Relaxed surfaces of Re4Al3 (I4/mmm)

Miller indices refer to the conventional cell with roughly a = 3.0 Å, c = 21.5 Å. A slab's termination, or an adsorbate's site, needn't be the most stable one. Unless it was free, the lattice is the bulk crystal's, which may come from another functional.

A (001) slab (3 Al and 4 Re atoms), relaxed in r2SCAN:
7
Lattice="3.0246 0 0 0 3.0246 0 0 0 23.7523" pbc="T T F"
Al 0 0 7.295
Re 1.512 1.512 8.705
Re 0 0 10.285
Al 1.512 1.512 11.876
Re 0 0 13.467
Re 1.512 1.512 15.047
Al 0 0 16.457
